Relaxed point defects in Ti8C2N5 (Immm)

Each is one defect in a periodic cell, named by the atoms that it adds and removes. Nearby atoms may have rearranged, and its site needn't be the most stable one. Unless it was free, the lattice is the bulk crystal's, which may come from another functional.

Cu in place of one Ti atom (C12CuN30Ti47), relaxed in r2SCAN:
90
Lattice="-6.0049 0 8.5048 -6.0049 0 -8.5048 3.0025 -9.0358 4.2524" pbc="T T T"
Cu -6.009 0 -6.407
Ti -4.542 -4.56 -4.253
C -6.007 -3.003 -4.265
Ti -7.46 -1.448 -4.289
Ti -4.551 -1.448 -4.288
N -3.002 -6.034 -4.242
C -6.005 0 -4.24
Ti -6.04 -5.985 -2.197
Ti -6.008 -2.987 -2.179
Ti -6.004 0 -2.16
N -4.564 -7.47 -2.121
Ti -3 -6.05 -2.086
N -4.504 -4.512 -2.134
Ti -3.002 -3.006 -2.066
N -7.507 -1.498 -2.135
N -4.503 -1.503 -2.137
N -1.502 -1.505 -2.121
Ti -9.002 0 -2.095
Ti -3.008 0 -2.095
Ti -4.458 -7.588 -0.037
Ti -1.549 -7.588 -0.035
C -3.005 -6.032 -0.012
Ti -7.536 -4.473 -0.007
Ti -4.473 -4.478 -0.017
Ti -1.539 -4.476 0
C -9.001 -3.011 0.002
N -6.005 -3.019 -0.001
C -3.008 -3.016 -0.002
N 0.001 -3.002 0.01
Ti -1.541 -1.552 0.043
Ti -10.468 -1.549 0.046
Ti -7.538 -1.545 0.01
Ti -4.472 -1.549 0.006
C -9.017 0 0.013
C -2.992 0 0.011
N -7.506 -7.536 2.133
N -4.504 -7.538 2.118
N -1.501 -7.533 2.116
N 1.501 -7.531 2.131
Ti -9.005 -6.04 2.097
Ti -3.006 -6.049 2.074
N -7.498 -4.534 2.127
N -4.513 -4.535 2.12
N -1.502 -4.524 2.119
Ti -3.037 -3.05 2.056
Ti -8.972 -3.05 2.061
N -10.449 -1.566 2.134
N -1.562 -1.566 2.131
N -7.503 -1.508 2.128
N -4.505 -1.509 2.126
Ti -9.034 0 2.113
Ti -2.978 0 2.108
Ti -6.005 -6.027 2.191
Ti 0 -6.03 2.187
Ti -6.006 -3.016 2.161
Ti 0.002 -2.986 2.166
Ti -6.004 0 2.19
C -0.006 -6.02 4.25
Ti -4.534 -4.563 4.245
Ti -1.471 -4.557 4.236
Ti -7.469 -1.458 4.25
Ti -4.54 -1.458 4.249
N -9.009 0 4.248
N -3.001 0 4.247
Ti -7.466 -7.487 4.299
Ti -4.535 -7.49 4.262
Ti -1.469 -7.487 4.259
Ti 1.461 -7.483 4.296
C -5.999 -6.025 4.254
N -3.003 -6.017 4.252
Ti -7.469 -4.566 4.261
C -6.003 -3.01 4.257
C -6.005 0 4.256
Ti -5.97 -5.986 6.314
Ti -6.002 -2.996 6.349
Ti -6.007 0 6.333
N -7.447 -7.47 6.386
N -4.501 -7.527 6.38
N -1.502 -7.527 6.379
Ti -3.003 -6.02 6.413
N -7.504 -4.513 6.379
N -4.495 -4.501 6.38
N -1.511 -4.501 6.372
Ti -3.002 -3.009 6.444
N -4.503 -1.5 6.386
Ti -4.467 -7.578 8.502
Ti -1.538 -7.578 8.501
C -3 -6.026 8.51
Ti -4.466 -4.47 8.513
N -4.501 -4.523 10.631

Cu in place of one C atom (C11CuN30Ti48), relaxed in r2SCAN:
90
Lattice="-6.0049 0 8.5048 -6.0049 0 -8.5048 3.0025 -9.0358 4.2524" pbc="T T T"
Ti -4.545 -4.553 -4.26
C -6.002 -3.017 -4.251
Ti -7.459 -1.489 -4.25
Ti -4.545 -1.488 -4.253
C -6.002 -0.016 -4.251
Ti -3.001 -6.022 -2.288
Ti -5.987 -6.022 -2.164
Ti -6.006 -3.015 -2.165
Ti -2.999 -9.031 -2.053
N -4.505 -7.538 -2.135
N -7.505 -4.514 -2.126
N -4.505 -4.507 -2.135
Ti -2.999 -3.013 -2.052
N -7.509 -1.507 -2.128
N -4.5 -1.505 -2.125
Ti -4.593 -7.693 0.001
Ti -1.407 -7.693 0.001
Cu -3 -6.022 0.001
Ti -7.555 -4.475 0.001
Ti -4.593 -4.352 0.001
Ti -1.407 -4.352 0.001
C -9.005 -3.003 0.001
N -6.022 -2.967 0
C -3 -2.993 0.001
Ti -10.47 -1.55 -0.001
Ti -7.54 -1.551 0.003
Ti -4.457 -1.52 0.003
Ti -1.542 -1.521 0
C -9.005 -0.001 0.001
Ti -3 -9.032 2.055
N -7.505 -7.533 2.129
N -4.507 -7.54 2.139
N -1.494 -7.537 2.137
Ti -9.007 -6.022 2.095
N -10.504 -4.515 2.128
N -7.505 -4.512 2.129
N -4.506 -4.505 2.139
N -1.494 -4.507 2.137
Ti -9.004 -3.006 2.059
Ti -3.001 -3.013 2.055
N -10.5 -1.507 2.13
N -7.503 -1.504 2.127
N -4.507 -1.502 2.125
N -1.498 -1.504 2.127
Ti -6.005 -9.033 2.173
Ti 0.007 -9.03 2.167
Ti -5.987 -6.022 2.167
Ti -0.012 -6.022 2.166
Ti -6.005 -3.011 2.173
Ti 0.007 -3.015 2.167
Ti -6.003 -0.003 2.195
Ti -2.999 -6.022 2.29
Ti -7.46 -7.49 4.245
Ti 1.46 -7.492 4.245
N -9.004 -6.022 4.213
Ti -7.46 -4.554 4.245
C 0.003 -9.027 4.253
Ti -4.544 -7.491 4.261
Ti -1.454 -7.492 4.262
C -6.002 -6.022 4.253
N -3 -6.022 4.294
C 0.003 -6.022 4.253
Ti -4.545 -4.554 4.262
Ti -1.454 -4.553 4.262
C -6.002 -3.007 4.253
Ti -7.468 -1.458 4.251
Ti -4.537 -1.458 4.255
N -8.985 -0.042 4.254
C -6.002 -0.006 4.253
N -3.019 -0.041 4.253
Ti -5.999 -9.033 6.334
Ti -0.001 -9.03 6.34
Ti -6.016 -6.022 6.339
Ti -5.999 -3.011 6.334
Ti -6.002 -0.003 6.311
N -7.498 -7.54 6.368
N -4.5 -7.533 6.378
N -1.5 -7.53 6.379
Ti -2.997 -6.023 6.412
N -7.498 -4.505 6.368
N -4.5 -4.512 6.377
Ti -3 -3.006 6.448
N -7.497 -1.502 6.382
N -4.501 -1.505 6.379
Ti -4.449 -7.569 8.506
Ti -1.55 -7.569 8.506
C -2.999 -6.023 8.506
Ti -4.449 -4.476 8.506
N -5.983 -2.967 8.507
N -4.499 -7.53 10.633

Cu in place of one N atom (C12CuN29Ti48), relaxed in r2SCAN:
90
Lattice="-6.0049 0 8.5048 -6.0049 0 -8.5048 3.0025 -9.0358 4.2524" pbc="T T T"
N -4.518 -1.516 -6.39
Ti -6.002 0 -6.304
N -3.002 -6.014 -4.252
Ti -4.545 -4.569 -4.255
C -6.056 -3.037 -4.255
Ti -4.656 -1.594 -4.253
Ti -7.501 -1.459 -4.253
C -6.027 0 -4.253
Cu -3.002 0 -4.252
Ti -6.009 -6.016 -2.185
Ti -6.004 0 -2.204
N -4.508 -7.528 -2.129
N -1.516 -7.52 -2.137
Ti -3.018 -6.026 -2.11
N -4.51 -4.512 -2.131
N -1.501 -4.518 -2.126
Ti -6.018 -3.013 -2.144
Ti -3.005 -3.001 -2.076
N -7.51 -1.505 -2.125
N -4.519 -1.512 -2.115
Ti -9.013 0 -2.098
Ti -2.998 0 -1.957
Ti -4.498 -7.577 -0.001
Ti -1.653 -7.442 0
C -3.054 -5.999 -0.003
Ti -7.537 -4.468 0.002
Ti -4.473 -4.468 -0.002
Ti -1.542 -4.467 -0.003
C -9.003 -3.011 0
N -6.005 -3.006 0
C -3.007 -3.011 0
N 0 -3.021 0
Ti -10.479 -1.563 -0.004
Ti -7.537 -1.557 -0.003
Ti -4.473 -1.557 0.003
Ti -1.531 -1.563 0.004
C -9.01 0 -0.039
C -3 0 0.039
Ti -9.012 0 1.957
N -7.502 -7.528 2.129
N -4.507 -7.531 2.128
N -1.517 -7.523 2.137
Ti -8.992 -6.026 2.11
Ti -3.016 -6.023 2.108
N -7.5 -4.512 2.131
N -4.504 -4.518 2.126
N -1.507 -4.524 2.122
N 1.501 -4.518 2.126
Ti -9.004 -3.001 2.076
Ti -5.992 -3.013 2.144
Ti -3.007 -3.019 2.067
Ti -0.015 -3.01 2.142
N -7.491 -1.512 2.115
N -4.5 -1.505 2.125
N -1.505 -1.508 2.123
Ti -2.997 0 2.098
Ti -6.001 -6.016 2.185
Ti -0.003 -6.035 2.176
Ti -6.006 0 2.204
Ti -7.477 -7.473 4.248
Ti -4.535 -7.479 4.25
Ti -1.47 -7.479 4.255
Ti 1.472 -7.473 4.256
C -6.001 -6.025 4.253
N -3.002 -6.03 4.252
C -0.004 -6.025 4.252
Ti -7.465 -4.569 4.255
Ti -4.535 -4.567 4.255
Ti -1.47 -4.567 4.25
C -5.954 -3.037 4.255
Ti -7.354 -1.594 4.253
Ti -4.509 -1.459 4.253
C -5.982 0 4.253
N -3.002 0 4.252
Ti -6.002 -6.035 6.329
Ti -6.007 0 6.304
N -4.488 -7.523 6.368
N -1.497 -7.531 6.377
Ti -2.989 -6.023 6.396
N -4.498 -4.524 6.383
N -1.501 -4.518 6.379
Ti -5.99 -3.01 6.363
Ti -2.998 -3.019 6.438
N -7.492 -1.516 6.39
N -4.5 -1.508 6.381
Ti -1.507 -7.577 8.505
Ti -4.352 -7.442 8.505
C -2.951 -5.999 8.507
Ti -4.463 -4.467 8.508
N -4.489 -7.52 10.642
